Relaxed structures from a DFT study of B on In's site at the I2 stacking fault on (0001) in InN (P63mc)

They can include metastable forms and reference structures, such as a clean host or a free molecule. Learned potentials proposed many of the starting structures, and made any amorphous part.

A guest at one site (BIn95N96), relaxed in r2SCAN:
192
Lattice="10.6427 -6.1446 0 0 12.2892 0 -1.7738 -1.0241 22.9259" pbc="T T T"
In 3.51 0.016 0.029
In 7.079 0.019 0
In 1.752 3.054 0.037
In 8.874 3.1 0.035
In 3.523 6.15 -0.001
In 1.741 9.242 0.028
N 8.842 -3.047 2.144
N -0.066 0.039 2.134
N 7.061 6.157 2.143
N 5.307 -3.063 2.153
N 3.479 0.024 2.216
N 7.076 0.043 2.173
N 1.738 3.01 2.229
N 5.295 3.089 2.167
N 8.905 3.136 2.228
N 3.502 6.141 2.173
N -0.027 6.16 2.167
N 1.719 9.266 2.215
In 7.08 -2.022 2.849
In -0.029 4.106 2.85
In 7.073 4.118 2.849
In 5.292 7.169 2.849
In 8.822 -5.093 2.908
In 3.542 -2.044 2.855
In 5.281 1.041 2.857
In 8.858 1.069 2.872
In 3.504 4.084 2.872
In 1.739 7.196 2.857
In 1.663 0.961 2.978
In 0 10.37 2.978
N 8.804 -5.082 5.015
N 3.574 -2.063 5.015
N 7.081 -1.977 5.013
N 5.255 1.039 5.026
N 8.887 1.149 5.045
N 3.449 4.019 5.045
N -0.012 4.108 5.014
N 7.08 4.102 5.014
N 5.253 7.147 5.013
N 1.729 7.22 5.026
N 1.459 0.706 5.228
N 0.119 10.674 5.228
In 5.347 -3.086 5.694
In 8.845 -3.084 5.661
In 3.524 -0.043 5.728
In 7.092 0.068 5.701
In 1.656 2.944 5.731
In 5.298 3.088 5.715
In 8.922 3.241 5.731
In 3.488 6.115 5.701
In -0.024 6.159 5.715
In 7.095 6.172 5.661
In 1.8 9.26 5.728
B 0.46 -0.265 5.901
N 0.158 -0.091 7.404
N 8.907 -3.086 7.837
N 7.127 6.119 7.837
N 5.362 -3.095 7.863
N 3.593 -0.031 7.882
N 7.125 -0.001 7.867
N 1.772 3.041 7.878
N 5.333 3.06 7.879
N 8.895 3.09 7.878
N 0.017 6.142 7.879
N 3.564 6.121 7.867
N 1.824 9.194 7.882
In 8.971 -5.179 8.331
In 7.137 -2.064 8.544
In 1.788 0.976 8.483
In 5.357 7.141 8.544
In 0.049 10.254 8.483
In 3.599 -2.077 8.581
In 5.35 1.012 8.574
In 8.89 1.036 8.56
In 0.008 4.092 8.566
In 3.548 4.074 8.561
In 7.103 4.093 8.566
In 1.8 7.151 8.574
N 8.937 -5.159 10.565
N 3.583 -2.069 10.748
N 7.13 -2.064 10.72
N 1.777 0.99 10.663
N 5.34 1.006 10.745
N 8.888 1.028 10.735
N 0.018 4.091 10.736
N 3.554 4.078 10.735
N 7.108 4.084 10.737
N 5.353 7.146 10.72
N 1.799 7.162 10.745
N 0.031 10.255 10.663
In 7.161 -4.134 11.362
In 1.802 -1.04 11.421
In 5.359 -1.045 11.444
In 8.89 -1.023 11.437
In 0.014 2.027 11.387
In 3.547 2.022 11.415
In 7.109 2.04 11.447
In 1.788 5.112 11.447
In 5.331 5.102 11.438
In 8.894 5.12 11.387
In 0.023 8.206 11.415
In 3.585 8.171 11.444
N 7.126 -4.114 13.555
N 1.787 -1.032 13.596
N 5.34 -1.036 13.617
N 8.882 -1.025 13.611
N 0.009 2.035 13.571
N 3.547 2.032 13.593
N 7.103 2.042 13.62
N 1.781 5.115 13.62
N 5.327 5.109 13.613
N 8.884 5.119 13.571
N 0.013 8.199 13.594
N 3.568 8.181 13.617
In 5.353 -3.091 14.299
In 8.884 -3.081 14.294
In 0.011 -0.007 14.296
In 3.561 -0.013 14.312
In 7.109 -0.006 14.323
In 1.776 3.06 14.305
In 5.319 3.059 14.311
In 8.879 3.076 14.302
In 0.009 6.15 14.313
In 3.556 6.135 14.324
In 7.109 6.136 14.294
In 1.791 9.211 14.309
N 5.329 -3.076 16.474
N 8.873 -3.073 16.469
N 0.003 -0.002 16.469
N 3.549 -0.002 16.483
N 7.099 -0.003 16.491
N 1.774 3.068 16.477
N 5.317 3.066 16.482
N 8.872 3.073 16.474
N 0 6.147 16.484
N 3.546 6.142 16.493
N 7.097 6.143 16.469
N 1.777 9.216 16.479
In 7.102 -4.098 17.178
In 1.774 -1.026 17.181
In 5.323 -1.027 17.184
In 8.872 -1.028 17.188
In -0.001 2.045 17.177
In 3.544 2.045 17.191
In 7.097 2.049 17.178
In 1.77 5.116 17.185
In 5.324 5.116 17.177
In 8.871 5.121 17.175
In 0.002 8.195 17.183
In 3.551 8.194 17.182
N 7.091 -4.087 19.349
N -0.009 2.05 19.347
N 7.089 2.054 19.348
N 5.311 5.12 19.349
N 8.861 5.125 19.345
N 1.764 -1.022 19.353
N 5.313 -1.014 19.357
N 8.861 -1.02 19.363
N 3.536 2.052 19.365
N 1.758 5.12 19.358
N -0.006 8.199 19.354
N 3.536 8.201 19.356
In 5.314 -3.064 20.049
In 8.86 3.078 20.05
In 3.536 6.147 20.045
In 7.085 6.15 20.039
In 8.867 -3.07 20.062
In -0.009 0.004 20.051
In 3.533 0.001 20.064
In 7.087 0.012 20.061
In 1.757 3.073 20.065
In 5.317 3.073 20.06
In -0.01 6.155 20.064
In 1.762 9.224 20.067
N 5.304 -3.053 22.218
N 8.866 -3.068 22.235
N -0.022 0.005 22.218
N 3.516 0.004 22.24
N 7.08 0.028 22.239
N 1.741 3.072 22.241
N 5.315 3.073 22.234
N 8.853 3.089 22.217
N -0.02 6.17 22.239
N 3.521 6.15 22.216
N 7.071 6.159 22.203
N 1.747 9.232 22.245
In 7.076 -4.087 22.914
In 8.85 -1.014 22.923
In 3.53 2.06 22.923
In 5.303 5.133 22.912
In 8.839 5.138 22.911
In 3.532 8.201 22.911

A guest at one site (BIn95N96), relaxed in r2SCAN:
192
Lattice="10.6427 -6.1446 0 0 12.2892 0 -1.7738 -1.0241 22.9259" pbc="T T T"
N 5.324 -3.075 2.165
N 8.865 -3.072 2.165
N -0.001 -0.001 2.157
N 3.548 -0.003 2.156
N 7.097 -0.001 2.156
N 1.771 3.074 2.156
N 5.324 3.074 2.155
N 8.874 3.072 2.163
N -0.001 6.148 2.165
N 3.548 6.146 2.156
N 7.098 6.148 2.163
N 1.772 9.214 2.165
In 1.773 1.024 2.844
In 5.323 1.024 2.843
In 3.548 4.098 2.843
In 7.099 4.098 2.849
In 8.873 -5.12 2.859
In 3.548 -2.052 2.851
In 7.093 -2.044 2.859
In 8.865 1.024 2.859
In -0.003 4.098 2.851
In 1.776 7.165 2.86
In 5.32 7.165 2.859
In 0.002 10.244 2.859
N 8.882 -5.119 5.035
N 3.548 -2.057 5.023
N 7.088 -2.038 5.035
N 1.777 1.026 5.014
N 5.319 1.026 5.014
N 8.857 1.026 5.035
N -0.007 4.101 5.023
N 3.548 4.094 5.013
N 7.103 4.101 5.021
N 1.779 7.157 5.035
N 5.317 7.157 5.035
N 0.008 10.251 5.035
In 5.32 -3.081 5.72
In 8.862 -3.066 5.72
In 0.017 0.01 5.741
In 3.548 -0.004 5.698
In 7.079 0.01 5.741
In 1.77 3.075 5.698
In 5.326 3.075 5.697
In 8.876 3.078 5.72
In -0.008 6.148 5.72
In 3.548 6.126 5.741
In 7.104 6.148 5.72
In 1.776 9.208 5.72
N 5.318 -3.1 7.89
N 8.848 -3.055 7.89
N 0.048 0.028 7.93
N 3.548 -0.017 7.863
N 7.048 0.028 7.93
N 1.759 3.081 7.863
N 5.337 3.081 7.863
N 8.891 3.089 7.89
N 3.548 6.089 7.93
N -0.025 6.155 7.89
N 7.121 6.155 7.89
N 1.778 9.19 7.89
In 8.891 -5.101 8.596
In 3.548 -2.065 8.57
In 7.068 -2.039 8.596
In 8.848 1.043 8.596
In 1.832 1.058 8.6
In 5.264 1.058 8.601
In 3.548 4.029 8.601
In -0.014 4.105 8.57
In 7.11 4.105 8.57
In 1.768 7.14 8.596
In 5.328 7.14 8.596
In 0.028 10.25 8.596
N 3.548 -2.062 10.739
N -0.012 4.104 10.739
N 7.108 4.104 10.739
N 8.957 -5.082 10.771
N 7.019 -1.992 10.771
N 8.782 1.063 10.771
N 2.205 1.273 10.807
N 4.891 1.273 10.807
N 3.548 3.599 10.807
N 1.785 7.074 10.771
N 5.311 7.074 10.771
N 0.077 10.298 10.771
B 3.548 2.048 10.988
In 7.095 -4.096 11.449
In 0 8.193 11.449
In 8.846 -1.011 11.454
In 1.874 -0.905 11.459
In 5.222 -0.905 11.458
In 0.153 2.076 11.459
In 6.942 2.075 11.458
In 1.827 4.974 11.458
In 5.269 4.974 11.458
In 8.892 5.134 11.454
In 3.548 8.167 11.454
N 7.095 -4.096 13.613
N 1.783 -1.002 13.613
N 5.313 -1.002 13.613
N 8.874 -1.027 13.62
N 0.024 2.045 13.613
N 3.548 2.048 13.608
N 7.072 2.045 13.612
N 1.789 5.102 13.613
N 5.307 5.102 13.612
N 8.865 5.118 13.62
N 0 8.193 13.613
N 3.548 8.198 13.62
In 5.322 -3.054 14.305
In 8.885 -3.082 14.305
In 0 0 14.322
In 7.096 0 14.321
In 3.548 0.066 14.318
In 1.831 3.039 14.318
In 5.264 3.039 14.317
In 8.853 3.062 14.305
In 0.017 6.136 14.305
In 3.548 6.145 14.321
In 7.079 6.136 14.305
In 1.773 9.235 14.305
N 5.324 -3.069 16.475
N 8.871 -3.076 16.475
N -0.003 -0.002 16.489
N 3.547 -0.007 16.505
N 7.098 -0.002 16.488
N 1.768 3.075 16.505
N 5.327 3.075 16.504
N 8.867 3.068 16.475
N 0.004 6.144 16.475
N 3.548 6.148 16.488
N 7.091 6.145 16.475
N 1.771 9.22 16.475
In 7.095 -4.096 17.171
In 1.775 -1.024 17.184
In 5.32 -1.023 17.184
In 8.874 -1.027 17.173
In 0.001 2.049 17.184
In 3.548 2.048 17.179
In 7.094 2.049 17.184
In 1.774 5.119 17.184
In 5.321 5.119 17.184
In 8.864 5.117 17.174
In 0 8.193 17.171
In 3.548 8.199 17.173
N 7.095 -4.096 19.345
N 8.871 -1.025 19.347
N 8.867 5.119 19.347
N 0 8.193 19.345
N 3.548 8.195 19.347
N 1.771 -1.027 19.357
N 5.325 -1.026 19.357
N -0.003 2.047 19.357
N 3.548 2.049 19.358
N 7.098 2.047 19.357
N 1.774 5.124 19.357
N 5.322 5.123 19.357
In 5.322 -3.074 20.046
In 8.867 -3.072 20.047
In -0.003 -0.002 20.046
In 3.548 0 20.043
In 7.098 -0.001 20.046
In 1.774 3.072 20.043
In 5.322 3.073 20.045
In 8.871 3.072 20.046
In -0.001 6.146 20.046
In 3.548 6.148 20.046
In 7.096 6.146 20.046
In 1.773 9.214 20.047
N 5.321 -3.074 22.219
N 8.866 -3.071 22.22
N -0.001 -0.001 22.219
N 3.548 -0.001 22.218
N 7.097 0 22.22
N 1.773 3.073 22.218
N 5.324 3.074 22.221
N 8.871 3.072 22.219
N -0.002 6.145 22.219
N 3.549 6.146 22.22
N 7.096 6.146 22.219
N 1.774 9.213 22.22
In 3.549 -4.097 22.917
In 7.094 -4.097 22.917
In 1.774 -1.026 22.908
In 5.323 -1.025 22.909
In -0.001 2.049 22.908
In 3.549 2.049 22.907
In 7.097 2.048 22.914
In -1.774 5.122 22.917
In 1.774 5.122 22.909
In 5.322 5.122 22.914
In 8.868 5.12 22.911
In -0.001 8.191 22.917

A guest at one site (BIn95N96), relaxed in r2SCAN:
192
Lattice="10.6427 -6.1446 0 0 12.2892 0 -1.7738 -1.0241 22.9259" pbc="T T T"
N -0.011 -0.006 2.145
N 3.534 -0.007 2.15
N 1.761 3.064 2.15
N 5.31 -3.082 2.157
N 8.853 -3.072 2.152
N 7.079 -0.007 2.151
N 5.308 3.064 2.151
N 8.856 3.06 2.155
N -0.013 6.139 2.157
N 3.534 6.134 2.151
N 7.078 6.139 2.155
N 1.767 9.203 2.152
In 8.856 -5.124 2.843
In 7.081 4.088 2.85
In -0.009 10.231 2.843
In 3.535 -2.054 2.856
In 7.08 -2.05 2.864
In 1.762 1.017 2.855
In 5.306 1.017 2.854
In 8.849 1.011 2.862
In -0.011 4.088 2.856
In 3.534 4.087 2.854
In 1.765 7.156 2.864
In 5.3 7.158 2.862
N 8.846 -5.124 5.012
N 3.525 -2.055 5.029
N 7.065 -2.043 5.041
N 1.754 1.012 5.023
N 5.29 1.017 5.022
N 8.828 1.001 5.037
N -0.017 4.08 5.029
N 3.527 4.073 5.022
N 7.072 4.083 5.02
N 1.763 7.14 5.041
N 5.281 7.145 5.037
N -0.014 10.223 5.012
In 5.294 -3.091 5.723
In 8.842 -3.078 5.722
In -0.023 -0.014 5.713
In 3.525 -0.006 5.74
In 1.758 3.055 5.74
In 5.299 3.059 5.729
In 8.851 3.06 5.709
In -0.029 6.13 5.723
In 7.076 6.135 5.709
In 1.756 9.196 5.722
In 7.041 0.003 5.768
In 3.524 6.096 5.768
N 5.288 -3.109 7.891
N 8.825 -3.065 7.893
N -0.037 -0.021 7.87
N 3.52 -0.008 7.909
N 1.753 3.052 7.909
N 5.311 3.066 7.898
N 8.851 3.056 7.873
N -0.048 6.134 7.891
N 7.073 6.137 7.873
N 1.758 9.174 7.893
N 6.985 0.031 7.963
N 3.519 6.034 7.963
In 8.845 -5.126 8.578
In 3.523 -2.065 8.584
In 7.04 -2.046 8.594
In 1.734 1.001 8.646
In 8.818 1.018 8.584
In -0.027 4.083 8.584
In 7.092 4.094 8.569
In 1.748 7.12 8.594
In 5.291 7.127 8.584
In -0.016 10.222 8.578
In 5.205 1.077 8.704
In 3.536 3.968 8.705
N 8.815 -5.101 10.749
N 7.108 4.103 10.74
N -0.01 10.185 10.749
N 3.535 -2.048 10.756
N 7.003 -1.982 10.771
N 1.751 1.011 10.755
N 8.802 1.016 10.759
N -0.006 4.085 10.756
N 1.786 7.056 10.771
N 5.281 7.114 10.759
N 4.99 1.332 10.964
N 3.649 3.655 10.964
In 7.044 -4.074 11.445
In 1.75 -0.985 11.42
In 8.85 -1.039 11.446
In 0.022 2.008 11.42
In 8.884 5.129 11.435
In -0.006 8.137 11.445
In 3.525 8.183 11.446
In 5.222 -0.895 11.466
In 7.053 2.08 11.468
In 1.836 4.97 11.466
In 5.328 5.068 11.468
B 3.968 2.291 11.63
N 3.663 2.115 13.144
N 7.109 -4.071 13.617
N 1.797 -1 13.605
N 5.345 -0.989 13.617
N 8.895 -1.018 13.615
N 0.032 2.056 13.605
N 7.13 2.061 13.628
N 1.816 5.123 13.617
N 5.35 5.144 13.628
N 8.888 5.131 13.61
N 0.029 8.192 13.617
N 3.566 8.212 13.615
In 3.569 0.092 14.168
In 1.865 3.044 14.168
In 8.904 -3.066 14.306
In 5.334 -3.042 14.308
In 0.021 0.012 14.304
In 7.13 0.011 14.315
In 5.346 3.086 14.261
In 8.905 3.086 14.314
In 0.033 6.14 14.308
In 3.575 6.169 14.315
In 7.125 6.169 14.314
In 1.797 9.244 14.306
N 3.563 0.05 16.366
N 1.825 3.061 16.366
N 5.324 3.074 16.427
N 5.335 -3.055 16.475
N 8.89 -3.064 16.475
N 0.015 0.008 16.471
N 7.115 0.01 16.478
N 8.889 3.082 16.482
N 0.022 6.147 16.475
N 3.567 6.156 16.478
N 7.114 6.156 16.482
N 1.792 9.231 16.475
In 1.808 -0.998 17.131
In 5.318 -0.995 17.134
In 0.04 2.064 17.131
In 1.797 5.102 17.134
In 7.111 -4.081 17.172
In 8.887 -1.017 17.172
In 3.564 2.057 17.167
In 7.107 2.061 17.157
In 5.338 5.124 17.157
In 8.889 5.132 17.177
In 0.022 8.199 17.172
In 3.563 8.204 17.172
N 7.103 -4.09 19.341
N 1.791 -1.014 19.31
N 5.32 -1.013 19.312
N 8.876 -1.019 19.341
N 0.018 2.058 19.31
N 3.556 2.053 19.331
N 7.099 2.056 19.329
N 1.783 5.114 19.312
N 5.33 5.12 19.329
N 8.878 5.126 19.345
N 0.01 8.196 19.341
N 3.555 8.196 19.341
In 5.327 -3.06 20.029
In 8.884 -3.071 20.029
In 0.016 0.009 20.018
In 3.555 0.004 20.037
In 7.097 0.004 20.026
In 1.781 3.076 20.037
In 5.329 3.077 20.04
In 8.876 3.074 20.036
In 0.013 6.143 20.029
In 3.552 6.144 20.026
In 7.1 6.149 20.036
In 1.783 9.228 20.029
N 5.317 -3.071 22.202
N 8.869 -3.074 22.203
N 0.001 0 22.193
N 3.545 -0.001 22.205
N 7.091 -0.003 22.2
N 1.772 3.07 22.205
N 5.319 3.071 22.209
N 8.867 3.068 22.208
N -0.001 6.14 22.202
N 3.543 6.143 22.2
N 7.09 6.145 22.208
N 1.773 9.217 22.203
In 7.091 -4.093 22.904
In 1.769 -1.025 22.906
In 5.318 -1.026 22.908
In 8.866 -1.025 22.907
In -0.003 2.045 22.906
In 3.544 2.046 22.908
In 7.092 2.042 22.908
In 1.771 5.118 22.908
In 5.315 5.121 22.908
In 8.869 5.12 22.898
In 0.001 8.187 22.904
In 3.545 8.191 22.907

A guest at one site (BIn95N96), relaxed in r2SCAN:
192
Lattice="10.6427 -6.1446 0 0 12.2892 0 -1.7738 -1.0241 22.9259" pbc="T T T"
N 0.001 0.002 2.145
N 3.546 0.001 2.15
N 1.772 3.073 2.15
N 5.321 -3.075 2.156
N 8.864 -3.071 2.158
N 7.092 0.002 2.151
N 5.32 3.074 2.153
N 8.87 3.073 2.162
N -0.004 6.148 2.156
N 3.546 6.144 2.151
N 7.095 6.148 2.162
N 1.771 9.215 2.158
In 8.875 -5.12 2.86
In 3.546 -2.047 2.853
In 7.091 -2.042 2.86
In 1.773 1.025 2.852
In 5.318 1.025 2.853
In 8.862 1.023 2.862
In -0.001 4.097 2.853
In 3.545 4.096 2.853
In 7.093 4.097 2.857
In 1.775 7.165 2.86
In 5.316 7.166 2.862
In 0.001 10.249 2.86
N 8.885 -5.12 5.037
N 3.546 -2.046 5.026
N 7.085 -2.032 5.037
N 1.78 1.029 5.021
N 5.312 1.029 5.021
N 8.85 1.024 5.039
N 0 4.097 5.026
N 3.546 4.088 5.021
N 7.092 4.097 5.029
N 1.781 7.155 5.037
N 5.31 7.155 5.039
N 0.007 10.258 5.037
In 5.317 -3.079 5.721
In 8.862 -3.064 5.72
In 3.546 0.004 5.731
In 1.775 3.072 5.731
In 5.317 3.072 5.732
In 8.874 3.081 5.721
In -0.01 6.147 5.721
In 7.103 6.148 5.721
In 1.776 9.209 5.72
In 0.025 0.016 5.762
In 7.067 0.016 5.761
In 3.546 6.115 5.761
N 5.314 -3.099 7.89
N 8.846 -3.052 7.889
N 3.546 -0.007 7.898
N 1.765 3.077 7.898
N 5.327 3.077 7.899
N 8.889 3.092 7.89
N -0.028 6.155 7.89
N 7.121 6.155 7.89
N 1.778 9.19 7.889
N 0.068 0.041 7.952
N 7.025 0.041 7.952
N 3.546 6.066 7.952
In 8.893 -5.101 8.593
In 3.546 -2.063 8.578
In 7.065 -2.034 8.592
In 8.842 1.044 8.592
In -0.015 4.105 8.578
In 7.107 4.105 8.577
In 1.769 7.139 8.592
In 5.323 7.138 8.592
In 0.028 10.255 8.593
In 1.853 1.072 8.695
In 5.24 1.071 8.695
In 3.546 4.005 8.695
N 3.546 -2.055 10.747
N -0.009 4.102 10.747
N 7.101 4.102 10.747
N 8.939 -5.087 10.768
N 7.03 -2.002 10.768
N 8.796 1.058 10.768
N 1.78 7.092 10.768
N 5.312 7.091 10.768
N 0.063 10.288 10.768
N 2.164 1.251 10.909
N 4.928 1.251 10.909
N 3.546 3.645 10.909
In 7.093 -4.096 11.443
In 8.852 -1.014 11.443
In 8.883 5.13 11.443
In -0.002 8.194 11.443
In 3.546 8.176 11.443
In 1.848 -0.913 11.452
In 5.244 -0.913 11.451
B 3.545 2.049 11.469
In 0.132 2.06 11.452
In 6.96 2.06 11.451
In 1.83 5.001 11.451
In 5.262 5 11.451
N 3.546 2.049 13.142
N 7.093 -4.096 13.612
N 1.772 -1.007 13.612
N 5.319 -1.007 13.612
N 8.874 -1.027 13.612
N 0.012 2.042 13.612
N 7.079 2.041 13.612
N 1.785 5.113 13.612
N 5.306 5.113 13.612
N 8.86 5.117 13.612
N -0.002 8.194 13.612
N 3.546 8.202 13.612
In 3.546 0.079 14.197
In 1.84 3.034 14.197
In 5.252 3.034 14.196
In 5.318 -3.057 14.301
In 8.88 -3.078 14.301
In -0.01 -0.004 14.31
In 7.102 -0.004 14.31
In 8.854 3.067 14.301
In 0.01 6.137 14.301
In 7.081 6.137 14.301
In 3.546 6.155 14.31
In 1.773 9.232 14.301
N 3.546 0.033 16.389
N 1.8 3.057 16.389
N 5.292 3.057 16.388
N 5.319 -3.067 16.471
N 8.871 -3.073 16.471
N -0.005 -0.001 16.474
N 7.096 -0.001 16.474
N 8.862 3.071 16.471
N 0.002 6.142 16.471
N 3.546 6.149 16.474
N 7.089 6.142 16.471
N 1.772 9.222 16.471
In 1.787 -1.01 17.138
In 5.304 -1.009 17.138
In 0.018 2.056 17.138
In 7.073 2.055 17.138
In 1.776 5.101 17.138
In 5.315 5.101 17.138
In 7.093 -4.096 17.165
In 8.869 -1.024 17.169
In 3.546 2.049 17.17
In 8.865 5.12 17.169
In -0.002 8.194 17.165
In 3.546 8.196 17.169
N 7.093 -4.095 19.337
N 1.78 -1.019 19.316
N 5.313 -1.019 19.316
N 8.866 -1.023 19.339
N 3.547 2.05 19.335
N 0.005 2.054 19.316
N 7.085 2.053 19.316
N 1.772 5.113 19.316
N 5.319 5.112 19.316
N 8.867 5.121 19.339
N -0.002 8.193 19.337
N 3.546 8.193 19.339
In 5.319 -3.066 20.029
In 8.871 -3.074 20.029
In 0.003 0.004 20.019
In 3.546 0 20.037
In 7.088 0.004 20.022
In 1.771 3.074 20.037
In 5.321 3.074 20.04
In 8.862 3.069 20.029
In 0.003 6.143 20.029
In 3.546 6.139 20.022
In 7.088 6.143 20.029
In 1.772 9.222 20.029
N 5.319 -3.07 22.204
N 8.867 -3.072 22.204
N 0 0.002 22.195
N 3.546 0.001 22.207
N 7.092 0.003 22.199
N 1.772 3.073 22.207
N 5.321 3.074 22.212
N 8.866 3.07 22.204
N -0.001 6.144 22.204
N 3.547 6.143 22.199
N 7.09 6.145 22.204
N 1.771 9.218 22.204
In 7.092 -4.095 22.907
In 1.77 -1.023 22.904
In 5.321 -1.023 22.906
In 8.866 -1.022 22.905
In -0.003 2.048 22.904
In 3.546 2.049 22.908
In 7.095 2.048 22.913
In 1.773 5.122 22.906
In 5.319 5.124 22.913
In 8.868 5.122 22.897
In -0.002 8.192 22.907
In 3.546 8.192 22.905

A guest at one site (BIn95N96), relaxed in r2SCAN:
192
Lattice="10.6427 -6.1446 0 0 12.2892 0 -1.7738 -1.0241 22.9259" pbc="T T T"
In 7.078 -0.006 0.001
In 10.631 -0.014 0.002
In 5.305 3.062 0.008
In 3.534 6.132 0.001
In 5.304 9.213 0.002
N -0.029 -0.017 2.136
N 5.287 -3.075 2.179
N 8.86 -3.075 2.169
N 3.524 -0.009 2.155
N 7.06 -0.007 2.176
N 1.755 3.055 2.155
N 5.291 3.054 2.185
N 8.846 3.051 2.152
N -0.019 6.115 2.179
N 3.524 6.117 2.176
N 7.065 6.135 2.152
N 1.767 9.21 2.169
In 8.846 -5.135 2.846
In 1.74 1.004 2.84
In -0.024 10.228 2.846
In 7.076 -2.063 2.861
In 3.522 -2.033 2.899
In 5.28 1.005 2.894
In 8.847 1.005 2.863
In 0 4.066 2.899
In 3.511 4.07 2.894
In 7.076 4.085 2.851
In 1.752 7.159 2.861
In 5.294 7.159 2.863
N 8.829 -5.135 5.001
N 7.071 -2.067 5.031
N 1.705 0.984 4.986
N 8.844 0.984 5.035
N 7.075 4.084 5.02
N 1.745 7.157 5.031
N 5.274 7.166 5.035
N -0.032 10.213 5.001
N 3.508 -1.99 5.092
N 5.249 0.998 5.081
N 0.032 4.032 5.092
N 3.489 4.046 5.081
In 5.278 -3.064 5.728
In 8.846 -3.101 5.719
In 7.052 -0.019 5.722
In 8.851 3.047 5.716
In 5.311 3.066 5.726
In -0.014 6.103 5.728
In 3.51 6.116 5.722
In 7.065 6.141 5.716
In 1.738 9.211 5.719
In -0.05 -0.029 5.758
In 3.429 0.062 5.836
In 1.769 2.938 5.836
N 8.862 -3.09 7.885
N 5.234 -3.004 7.898
N -0.037 -0.022 7.862
N 7.028 -0.017 7.89
N 8.856 3.012 7.881
N 5.337 3.081 7.888
N 0.016 6.034 7.898
N 3.5 6.094 7.89
N 7.037 6.162 7.881
N 1.755 9.219 7.885
N 3.22 0.312 8.085
N 1.881 2.632 8.085
In 8.889 -5.166 8.543
In -0.029 10.28 8.543
In 7.08 -2.07 8.576
In 3.45 -1.921 8.578
In 8.862 0.965 8.566
In 5.284 1.053 8.592
In 0.061 3.947 8.578
In 3.554 4.049 8.592
In 7.112 4.106 8.567
In 1.748 7.165 8.576
In 5.267 7.192 8.566
B 2.202 1.271 8.753
N 1.893 1.092 10.265
N 8.904 -5.117 10.727
N 3.574 -2.011 10.73
N 7.126 -2.046 10.745
N 8.899 1.023 10.738
N 0.046 4.1 10.73
N 7.116 4.108 10.744
N 1.791 7.193 10.745
N 5.336 7.194 10.738
N 0.021 10.27 10.727
N 5.358 1.032 10.752
N 3.573 4.124 10.752
In 1.798 -0.933 11.287
In 0.092 2.023 11.287
In 7.133 -4.097 11.434
In 5.358 -1.017 11.444
In 8.908 -1.028 11.433
In 3.578 2.065 11.382
In 7.132 2.058 11.442
In 1.798 5.148 11.444
In 5.349 5.147 11.442
In 8.891 5.133 11.442
In 0.019 8.225 11.434
In 3.564 8.228 11.433
N 1.793 -0.971 13.491
N 0.056 2.037 13.491
N 7.122 -4.095 13.609
N 5.345 -1.019 13.613
N 8.899 -1.022 13.606
N 3.548 2.048 13.552
N 7.11 2.051 13.615
N 1.791 5.138 13.613
N 5.332 5.132 13.615
N 8.881 5.127 13.616
N 0.015 8.214 13.609
N 3.565 8.217 13.606
In 5.349 -3.066 14.311
In 8.921 -3.085 14.264
In 0.024 0.013 14.271
In 3.561 0.006 14.281
In 7.121 0 14.312
In 1.786 3.08 14.281
In 5.325 3.074 14.292
In 8.88 3.082 14.318
In 7.11 6.149 14.318
In 0.019 6.165 14.311
In 3.561 6.167 14.312
In 1.789 9.268 14.264
N 8.891 -3.075 16.444
N 0.012 0.007 16.448
N 1.782 9.237 16.444
N 5.333 -3.068 16.479
N 3.554 0.004 16.454
N 7.106 0.001 16.481
N 1.781 3.075 16.454
N 5.323 3.073 16.464
N 8.875 3.076 16.486
N 7.102 6.147 16.486
N 0.01 6.152 16.479
N 3.554 6.153 16.481
In 7.112 -4.088 17.167
In 1.781 -1.014 17.169
In 5.326 -1.019 17.171
In 8.882 -1.028 17.166
In 0.013 2.049 17.169
In 3.55 2.049 17.167
In 7.098 2.05 17.175
In 1.781 5.121 17.171
In 5.325 5.122 17.175
In 8.883 5.128 17.169
In 0.016 8.203 17.167
In 3.551 8.206 17.166
N 7.095 -4.093 19.34
N 1.773 -1.024 19.339
N 5.317 -1.025 19.343
N 8.869 -1.028 19.339
N 0.001 2.047 19.339
N 3.544 2.046 19.338
N 7.09 2.044 19.347
N 1.771 5.117 19.343
N 5.316 5.117 19.347
N 8.869 5.12 19.342
N 0.003 8.19 19.34
N 3.545 8.194 19.339
In 5.318 -3.074 20.047
In 8.869 -3.074 20.044
In -0.001 -0.001 20.043
In 3.546 0 20.047
In 7.094 -0.007 20.045
In 1.773 3.07 20.047
In 5.315 3.068 20.048
In 8.869 3.068 20.037
In -0.002 6.142 20.047
In 3.541 6.146 20.045
In 7.092 6.146 20.037
In 1.773 9.217 20.044
N 5.307 -3.079 22.223
N 8.859 -3.08 22.213
N -0.01 -0.006 22.212
N 3.536 -0.004 22.217
N 7.084 -0.016 22.219
N 1.765 3.064 22.217
N 5.303 3.062 22.22
N 8.859 3.059 22.209
N -0.013 6.135 22.223
N 3.528 6.142 22.219
N 7.079 6.143 22.209
N 1.763 9.212 22.213
In 7.087 -4.1 22.921
In 1.763 -1.031 22.914
In -0.012 2.042 22.914
In 7.083 2.036 22.909
In 5.305 5.115 22.908
In 8.853 5.111 22.898
In -0.007 8.187 22.921
